Relaxed structures from a DFT study of the reaction Ni* + AlCl3(g) → [1 Al in Ni's place, with 1 Cl adsorbed]* + NiCl2(g) at a top Ni atom (originally bonded to 5 O) on bare NiO(100)

They can include metastable forms and reference structures, such as a clean host or a free molecule. Learned potentials proposed many of the starting structures, and made any amorphous part.

A slab (80 Ni and 80 O atoms), relaxed in r2SCAN+rVV10 with the first 64 atoms held:
160
Lattice="11.7531 0 0 2.9383 11.7208 0 0 0 27.5" pbc="T T F"
O 0 0.001 6
O 2.938 0.001 6
O 5.876 0.001 6
O 8.815 0.001 6
Ni 1.469 1.471 6.013
Ni 4.407 1.471 6.012
Ni 7.346 1.471 6.012
Ni 10.284 1.471 6.012
O 2.938 2.932 6
O 5.876 2.932 6
O 8.815 2.932 6
O 11.753 2.932 6
Ni 1.469 4.401 6.013
Ni 4.407 4.401 6.013
Ni 7.346 4.401 6.013
Ni 10.284 4.401 6.013
O 2.938 5.862 6
O 5.876 5.862 6
O 8.815 5.862 6
O 11.753 5.862 6
Ni 4.407 7.331 6.013
Ni 7.346 7.331 6.013
Ni 10.284 7.331 6.013
Ni 13.222 7.331 6.013
O 2.938 8.792 6
O 5.877 8.792 6
O 8.815 8.792 6
O 11.753 8.792 6
Ni 4.407 10.261 6.013
Ni 7.346 10.261 6.013
Ni 10.284 10.261 6.013
Ni 13.222 10.261 6.013
Ni 2.938 2.915 8.049
Ni 5.877 2.915 8.049
Ni 8.815 2.915 8.049
Ni 11.753 2.915 8.049
Ni 2.938 5.845 8.049
Ni 5.877 5.845 8.049
Ni 8.815 5.845 8.049
Ni 11.753 5.845 8.049
Ni 2.938 8.775 8.049
Ni 5.877 8.775 8.049
Ni 8.815 8.775 8.049
Ni 11.753 8.775 8.049
Ni 2.938 11.705 8.049
Ni 5.876 11.705 8.049
Ni 8.815 11.705 8.049
Ni 11.753 11.705 8.049
O 1.469 1.448 8.062
O 4.407 1.448 8.061
O 7.346 1.448 8.061
O 10.284 1.448 8.062
O 1.469 4.378 8.062
O 4.407 4.378 8.062
O 7.346 4.378 8.062
O 10.284 4.378 8.062
O 4.407 7.308 8.062
O 7.346 7.308 8.062
O 10.284 7.308 8.062
O 13.222 7.308 8.062
O 4.407 10.238 8.062
O 7.346 10.238 8.062
O 10.284 10.238 8.062
O 13.222 10.238 8.062
Ni 1.469 1.441 10.131
Ni 4.408 1.442 10.131
Ni 7.346 1.441 10.131
Ni 10.284 1.441 10.131
O 2.939 2.906 10.13
O 5.878 2.906 10.131
O 8.816 2.908 10.131
O 11.753 2.906 10.131
Ni 1.469 4.371 10.131
Ni 4.408 4.372 10.131
Ni 7.346 4.372 10.131
Ni 10.284 4.372 10.131
O 2.936 5.838 10.13
O 5.877 5.837 10.13
O 8.816 5.837 10.131
O 11.753 5.836 10.131
Ni 4.407 7.301 10.131
Ni 7.346 7.302 10.131
Ni 10.284 7.302 10.131
Ni 13.222 7.302 10.131
O 2.939 8.767 10.131
O 5.877 8.768 10.13
O 8.816 8.766 10.131
O 11.753 8.766 10.131
Ni 4.407 10.232 10.131
Ni 7.346 10.231 10.131
Ni 10.284 10.232 10.131
Ni 13.222 10.232 10.131
O 2.939 11.698 10.131
O 5.877 11.697 10.131
O 8.814 11.696 10.132
O 11.752 11.698 10.131
O 1.469 1.435 12.201
O 4.407 1.434 12.2
O 7.346 1.435 12.2
O 10.285 1.436 12.2
Ni 2.938 2.898 12.213
Ni 5.876 2.898 12.213
Ni 8.814 2.898 12.213
Ni 11.753 2.898 12.213
O 1.468 4.365 12.2
O 4.406 4.365 12.2
O 7.346 4.365 12.2
O 10.284 4.366 12.2
Ni 2.939 5.828 12.213
Ni 5.876 5.828 12.213
Ni 8.814 5.828 12.213
Ni 11.753 5.828 12.213
O 4.408 7.296 12.2
O 7.346 7.296 12.2
O 10.284 7.295 12.2
O 13.222 7.295 12.201
Ni 2.938 8.758 12.213
Ni 5.876 8.758 12.213
Ni 8.815 8.758 12.213
Ni 11.753 8.758 12.213
O 4.408 10.226 12.2
O 7.346 10.226 12.2
O 10.283 10.225 12.2
O 13.222 10.226 12.2
Ni 2.938 11.689 12.213
Ni 5.877 11.689 12.213
Ni 8.815 11.688 12.213
Ni 11.753 11.688 12.213
Ni 1.469 1.413 14.249
Ni 4.408 1.413 14.249
Ni 7.346 1.413 14.249
Ni 10.284 1.413 14.25
Ni 1.47 4.343 14.249
Ni 4.407 4.344 14.249
Ni 7.345 4.343 14.249
Ni 10.284 4.343 14.25
Ni 4.408 7.273 14.249
Ni 7.345 7.273 14.249
Ni 10.284 7.274 14.25
Ni 13.223 7.274 14.249
Ni 4.407 10.204 14.249
Ni 7.346 10.204 14.249
Ni 10.284 10.204 14.249
Ni 13.222 10.204 14.249
O 2.938 2.882 14.262
O 5.877 2.882 14.262
O 8.815 2.883 14.262
O 11.753 2.883 14.262
O 2.938 5.813 14.263
O 5.877 5.813 14.262
O 8.815 5.813 14.262
O 11.753 5.812 14.262
O 2.938 8.744 14.262
O 5.877 8.743 14.263
O 8.815 8.743 14.262
O 11.753 8.742 14.262
O 2.938 11.674 14.262
O 5.877 11.673 14.262
O 8.815 11.673 14.261
O 11.753 11.673 14.261

A slab (1 Al, 1 Cl, 79 Ni and 80 O atoms, net moment 2 μB), relaxed in r2SCAN+rVV10 with the first 64 atoms held:
161
Lattice="11.7531 0 0 2.9383 11.7208 0 0 0 27.5" pbc="T T F"
O 0 0.001 6
O 2.938 0.001 6
O 5.876 0.001 6
O 8.815 0.001 6
Ni 1.469 1.471 6.013
Ni 4.407 1.471 6.012
Ni 7.346 1.471 6.012
Ni 10.284 1.471 6.012
O 2.938 2.932 6
O 5.876 2.932 6
O 8.815 2.932 6
O 11.753 2.932 6
Ni 1.469 4.401 6.013
Ni 4.407 4.401 6.013
Ni 7.346 4.401 6.013
Ni 10.284 4.401 6.013
O 2.938 5.862 6
O 5.876 5.862 6
O 8.815 5.862 6
O 11.753 5.862 6
Ni 4.407 7.331 6.013
Ni 7.346 7.331 6.013
Ni 10.284 7.331 6.013
Ni 13.222 7.331 6.013
O 2.938 8.792 6
O 5.877 8.792 6
O 8.815 8.792 6
O 11.753 8.792 6
Ni 4.407 10.261 6.013
Ni 7.346 10.261 6.013
Ni 10.284 10.261 6.013
Ni 13.222 10.261 6.013
Ni 2.938 2.915 8.049
Ni 5.877 2.915 8.049
Ni 8.815 2.915 8.049
Ni 11.753 2.915 8.049
Ni 2.938 5.845 8.049
Ni 5.877 5.845 8.049
Ni 8.815 5.845 8.049
Ni 11.753 5.845 8.049
Ni 2.938 8.775 8.049
Ni 5.877 8.775 8.049
Ni 8.815 8.775 8.049
Ni 11.753 8.775 8.049
Ni 2.938 11.705 8.049
Ni 5.876 11.705 8.049
Ni 8.815 11.705 8.049
Ni 11.753 11.705 8.049
O 1.469 1.448 8.062
O 4.407 1.448 8.061
O 7.346 1.448 8.061
O 10.284 1.448 8.062
O 1.469 4.378 8.062
O 4.407 4.378 8.062
O 7.346 4.378 8.062
O 10.284 4.378 8.062
O 4.407 7.308 8.062
O 7.346 7.308 8.062
O 10.284 7.308 8.062
O 13.222 7.308 8.062
O 4.407 10.238 8.062
O 7.346 10.238 8.062
O 10.284 10.238 8.062
O 13.222 10.238 8.062
Ni 1.469 1.442 10.132
Ni 4.408 1.441 10.132
Ni 7.346 1.441 10.132
Ni 10.284 1.442 10.133
O 2.937 2.905 10.129
O 5.878 2.906 10.129
O 8.815 2.907 10.132
O 11.754 2.907 10.132
Ni 1.469 4.372 10.131
Ni 4.407 4.368 10.128
Ni 7.346 4.372 10.131
Ni 10.284 4.372 10.133
O 2.941 5.839 10.126
O 5.874 5.839 10.126
O 8.815 5.835 10.129
O 11.752 5.836 10.13
Ni 4.407 7.302 10.137
Ni 7.349 7.302 10.129
Ni 10.284 7.302 10.132
Ni 13.219 7.302 10.129
O 2.94 8.765 10.127
O 5.874 8.765 10.127
O 8.816 8.768 10.13
O 11.752 8.769 10.129
Ni 4.407 10.235 10.13
Ni 7.346 10.232 10.131
Ni 10.284 10.232 10.132
Ni 13.223 10.232 10.131
O 2.937 11.698 10.13
O 5.877 11.697 10.13
O 8.815 11.697 10.131
O 11.754 11.697 10.132
O 1.468 1.436 12.204
O 4.407 1.435 12.204
O 7.346 1.433 12.204
O 10.284 1.436 12.204
Ni 2.939 2.899 12.213
Ni 5.876 2.898 12.213
Ni 8.814 2.9 12.215
Ni 11.754 2.9 12.215
O 1.473 4.368 12.202
O 4.407 4.357 12.193
O 7.342 4.368 12.202
O 10.284 4.366 12.204
Ni 2.944 5.834 12.195
Ni 5.87 5.834 12.195
Ni 8.814 5.83 12.214
Ni 11.754 5.83 12.213
O 7.351 7.296 12.195
O 10.284 7.296 12.204
O 13.216 7.296 12.194
Ni 2.946 8.75 12.199
Ni 5.869 8.75 12.199
Ni 8.814 8.758 12.214
Ni 11.754 8.757 12.213
O 4.407 10.231 12.196
O 7.343 10.223 12.202
O 10.285 10.225 12.204
O 13.225 10.224 12.202
Ni 2.939 11.688 12.214
Ni 5.876 11.688 12.213
Ni 8.813 11.687 12.215
Ni 11.754 11.687 12.215
O 4.408 7.29 12.296
Ni 1.478 4.354 14.247
Ni 7.338 4.353 14.247
O 3.015 5.89 14.206
O 5.799 5.89 14.206
O 3.012 8.673 14.21
O 5.803 8.673 14.21
Ni 7.337 10.198 14.248
Ni 13.231 10.197 14.248
Ni 1.47 1.415 14.254
Ni 4.407 1.417 14.254
Ni 7.345 1.415 14.253
Ni 10.285 1.415 14.253
O 2.937 2.895 14.261
O 5.879 2.895 14.261
O 8.808 2.889 14.262
O 11.759 2.889 14.262
Ni 10.284 4.348 14.254
Ni 4.408 4.354 14.252
O 8.804 5.814 14.262
O 11.765 5.814 14.261
Ni 7.337 7.276 14.254
Ni 10.284 7.274 14.254
Ni 13.231 7.276 14.254
O 8.804 8.744 14.262
O 11.764 8.744 14.261
Ni 4.407 10.203 14.255
Ni 10.284 10.202 14.254
O 2.936 11.665 14.262
O 5.879 11.666 14.262
O 8.809 11.67 14.262
O 11.759 11.668 14.261
Al 4.407 7.281 14.387
Cl 4.407 7.281 16.607

A slab (1 Al, 1 Cl, 79 Ni and 80 O atoms, net moment 2 μB), relaxed in r2SCAN+rVV10 with the first 64 atoms held:
161
Lattice="11.7531 0 0 2.9383 11.7208 0 0 0 27.5" pbc="T T F"
O 0 0.001 6
O 2.938 0.001 6
O 5.876 0.001 6
O 8.815 0.001 6
Ni 1.469 1.471 6.013
Ni 4.407 1.471 6.012
Ni 7.346 1.471 6.012
Ni 10.284 1.471 6.012
O 2.938 2.932 6
O 5.876 2.932 6
O 8.815 2.932 6
O 11.753 2.932 6
Ni 1.469 4.401 6.013
Ni 4.407 4.401 6.013
Ni 7.346 4.401 6.013
Ni 10.284 4.401 6.013
O 2.938 5.862 6
O 5.876 5.862 6
O 8.815 5.862 6
O 11.753 5.862 6
Ni 4.407 7.331 6.013
Ni 7.346 7.331 6.013
Ni 10.284 7.331 6.013
Ni 13.222 7.331 6.013
O 2.938 8.792 6
O 5.877 8.792 6
O 8.815 8.792 6
O 11.753 8.792 6
Ni 4.407 10.261 6.013
Ni 7.346 10.261 6.013
Ni 10.284 10.261 6.013
Ni 13.222 10.261 6.013
Ni 2.938 2.915 8.049
Ni 5.877 2.915 8.049
Ni 8.815 2.915 8.049
Ni 11.753 2.915 8.049
Ni 2.938 5.845 8.049
Ni 5.877 5.845 8.049
Ni 8.815 5.845 8.049
Ni 11.753 5.845 8.049
Ni 2.938 8.775 8.049
Ni 5.877 8.775 8.049
Ni 8.815 8.775 8.049
Ni 11.753 8.775 8.049
Ni 2.938 11.705 8.049
Ni 5.876 11.705 8.049
Ni 8.815 11.705 8.049
Ni 11.753 11.705 8.049
O 1.469 1.448 8.062
O 4.407 1.448 8.061
O 7.346 1.448 8.061
O 10.284 1.448 8.062
O 1.469 4.378 8.062
O 4.407 4.378 8.062
O 7.346 4.378 8.062
O 10.284 4.378 8.062
O 4.407 7.308 8.062
O 7.346 7.308 8.062
O 10.284 7.308 8.062
O 13.222 7.308 8.062
O 4.407 10.238 8.062
O 7.346 10.238 8.062
O 10.284 10.238 8.062
O 13.222 10.238 8.062
Ni 1.468 1.443 10.134
Ni 4.407 1.442 10.132
Ni 7.346 1.441 10.133
Ni 10.284 1.443 10.133
O 2.939 2.906 10.129
O 5.879 2.907 10.131
O 8.812 2.906 10.132
O 11.752 2.905 10.13
Ni 1.465 4.37 10.143
Ni 4.406 4.366 10.129
Ni 7.349 4.369 10.129
Ni 10.285 4.372 10.134
O 2.939 5.837 10.129
O 5.877 5.837 10.128
O 8.813 5.837 10.131
O 11.752 5.838 10.13
Ni 4.407 7.3 10.116
Ni 7.35 7.302 10.127
Ni 10.285 7.301 10.133
Ni 13.218 7.3 10.131
O 2.938 8.767 10.129
O 5.878 8.768 10.127
O 8.814 8.769 10.131
O 11.754 8.768 10.132
Ni 4.407 10.237 10.128
Ni 7.349 10.236 10.129
Ni 10.285 10.231 10.133
Ni 13.22 10.234 10.131
O 2.937 11.695 10.13
O 5.878 11.695 10.13
O 8.817 11.696 10.131
O 11.752 11.695 10.131
O 1.468 1.422 12.203
O 4.417 1.426 12.195
O 7.345 1.435 12.204
O 10.276 1.427 12.195
Ni 2.932 2.902 12.211
Ni 5.873 2.898 12.215
Ni 8.817 2.899 12.216
Ni 11.758 2.906 12.216
O 1.473 4.366 12.226
O 4.417 4.373 12.198
O 7.339 4.373 12.208
O 10.273 4.366 12.203
Ni 2.921 5.807 12.195
Ni 5.886 5.815 12.19
Ni 8.819 5.829 12.216
Ni 11.758 5.819 12.219
O 4.42 7.305 12.224
O 7.338 7.298 12.197
O 10.277 7.303 12.2
O 13.231 7.303 12.203
Ni 2.928 8.768 12.195
Ni 5.889 8.773 12.19
Ni 8.817 8.759 12.215
Ni 11.754 8.753 12.219
O 4.408 10.219 12.198
O 7.34 10.22 12.21
O 10.285 10.224 12.205
O 13.229 10.218 12.209
Ni 2.939 11.694 12.216
Ni 5.876 11.696 12.215
Ni 8.818 11.689 12.214
Ni 11.753 11.688 12.215
Al 4.411 7.288 14.093
O 2.971 2.855 14.209
O 11.721 2.851 14.22
Ni 7.348 4.34 14.25
O 11.722 5.848 14.222
O 3.093 5.97 14.217
Ni 1.47 1.444 14.269
Ni 4.406 1.423 14.252
Ni 7.346 1.419 14.254
Ni 10.286 1.417 14.253
O 5.884 2.909 14.26
O 8.803 2.889 14.258
Ni 4.374 4.347 14.271
Ni 10.301 4.346 14.267
O 8.788 5.812 14.261
O 5.76 5.942 14.259
Ni 13.223 7.242 14.272
Ni 7.347 7.275 14.252
Ni 10.284 7.273 14.254
O 3.061 8.637 14.263
O 5.758 8.63 14.264
O 8.792 8.753 14.265
O 11.776 8.75 14.264
Ni 4.407 10.221 14.253
Ni 7.352 10.22 14.253
Ni 10.288 10.202 14.256
Ni 13.222 10.207 14.253
O 2.936 11.651 14.262
O 5.883 11.651 14.262
O 8.816 11.672 14.261
O 11.756 11.668 14.26
Ni 1.451 4.326 14.453
Cl 1.582 4.408 16.672

A slab (1 Al, 1 Cl, 79 Ni and 80 O atoms, net moment 2 μB), relaxed in r2SCAN+rVV10 with the first 64 atoms held:
161
Lattice="11.7531 0 0 2.9383 11.7208 0 0 0 27.5" pbc="T T F"
O 0 0.001 6
O 2.938 0.001 6
O 5.876 0.001 6
O 8.815 0.001 6
Ni 1.469 1.471 6.013
Ni 4.407 1.471 6.012
Ni 7.346 1.471 6.012
Ni 10.284 1.471 6.012
O 2.938 2.932 6
O 5.876 2.932 6
O 8.815 2.932 6
O 11.753 2.932 6
Ni 1.469 4.401 6.013
Ni 4.407 4.401 6.013
Ni 7.346 4.401 6.013
Ni 10.284 4.401 6.013
O 2.938 5.862 6
O 5.876 5.862 6
O 8.815 5.862 6
O 11.753 5.862 6
Ni 4.407 7.331 6.013
Ni 7.346 7.331 6.013
Ni 10.284 7.331 6.013
Ni 13.222 7.331 6.013
O 2.938 8.792 6
O 5.877 8.792 6
O 8.815 8.792 6
O 11.753 8.792 6
Ni 4.407 10.261 6.013
Ni 7.346 10.261 6.013
Ni 10.284 10.261 6.013
Ni 13.222 10.261 6.013
Ni 2.938 2.915 8.049
Ni 5.877 2.915 8.049
Ni 8.815 2.915 8.049
Ni 11.753 2.915 8.049
Ni 2.938 5.845 8.049
Ni 5.877 5.845 8.049
Ni 8.815 5.845 8.049
Ni 11.753 5.845 8.049
Ni 2.938 8.775 8.049
Ni 5.877 8.775 8.049
Ni 8.815 8.775 8.049
Ni 11.753 8.775 8.049
Ni 2.938 11.705 8.049
Ni 5.876 11.705 8.049
Ni 8.815 11.705 8.049
Ni 11.753 11.705 8.049
O 1.469 1.448 8.062
O 4.407 1.448 8.061
O 7.346 1.448 8.061
O 10.284 1.448 8.062
O 1.469 4.378 8.062
O 4.407 4.378 8.062
O 7.346 4.378 8.062
O 10.284 4.378 8.062
O 4.407 7.308 8.062
O 7.346 7.308 8.062
O 10.284 7.308 8.062
O 13.222 7.308 8.062
O 4.407 10.238 8.062
O 7.346 10.238 8.062
O 10.284 10.238 8.062
O 13.222 10.238 8.062
Ni 1.468 1.443 10.134
Ni 4.408 1.442 10.132
Ni 7.346 1.441 10.133
Ni 10.284 1.443 10.133
O 2.939 2.904 10.128
O 5.879 2.907 10.131
O 8.812 2.907 10.132
O 11.752 2.905 10.13
Ni 1.466 4.369 10.143
Ni 4.406 4.366 10.129
Ni 7.348 4.369 10.13
Ni 10.285 4.371 10.134
O 2.939 5.838 10.128
O 5.878 5.837 10.128
O 8.813 5.836 10.132
O 11.752 5.837 10.131
Ni 4.407 7.3 10.116
Ni 7.35 7.302 10.127
Ni 10.285 7.301 10.133
Ni 13.218 7.3 10.131
O 2.938 8.768 10.129
O 5.878 8.769 10.127
O 8.814 8.768 10.132
O 11.754 8.768 10.133
Ni 4.407 10.237 10.128
Ni 7.349 10.236 10.129
Ni 10.285 10.231 10.133
Ni 13.22 10.234 10.131
O 2.937 11.695 10.13
O 5.877 11.695 10.131
O 8.816 11.695 10.131
O 11.752 11.695 10.132
O 1.469 1.423 12.204
O 4.416 1.427 12.196
O 7.345 1.435 12.204
O 10.276 1.427 12.196
Ni 2.931 2.903 12.213
Ni 5.872 2.898 12.216
Ni 8.817 2.899 12.216
Ni 11.758 2.905 12.216
O 1.473 4.366 12.227
O 4.417 4.372 12.2
O 7.339 4.373 12.208
O 10.272 4.366 12.203
Ni 2.921 5.807 12.195
Ni 5.886 5.815 12.191
Ni 8.819 5.829 12.216
Ni 11.758 5.819 12.218
O 4.42 7.306 12.224
O 7.338 7.299 12.198
O 10.277 7.304 12.2
O 13.231 7.304 12.204
Ni 2.928 8.767 12.195
Ni 5.889 8.773 12.19
Ni 8.816 8.759 12.215
Ni 11.754 8.753 12.219
O 4.408 10.219 12.199
O 7.34 10.221 12.21
O 10.285 10.223 12.205
O 13.23 10.218 12.21
Ni 2.939 11.694 12.216
Ni 5.876 11.696 12.216
Ni 8.818 11.689 12.215
Ni 11.752 11.688 12.215
Al 4.411 7.289 14.093
O 2.97 2.855 14.214
O 11.721 2.851 14.221
Ni 7.348 4.339 14.25
O 11.721 5.848 14.22
O 3.093 5.971 14.219
Ni 1.47 1.444 14.269
Ni 4.406 1.423 14.253
Ni 7.345 1.419 14.255
Ni 10.285 1.417 14.252
O 5.884 2.91 14.261
O 8.804 2.89 14.259
Ni 4.375 4.348 14.27
Ni 10.302 4.346 14.268
O 8.789 5.812 14.261
O 5.76 5.943 14.26
Ni 13.222 7.242 14.273
Ni 7.347 7.275 14.251
Ni 10.284 7.273 14.254
O 3.061 8.638 14.263
O 5.758 8.631 14.265
O 8.793 8.752 14.266
O 11.777 8.751 14.264
Ni 4.407 10.221 14.253
Ni 7.352 10.22 14.253
Ni 10.288 10.202 14.257
Ni 13.221 10.208 14.253
O 2.936 11.651 14.262
O 5.882 11.652 14.263
O 8.817 11.672 14.262
O 11.756 11.668 14.261
Ni 1.449 4.328 14.453
Cl 1.551 4.424 16.675
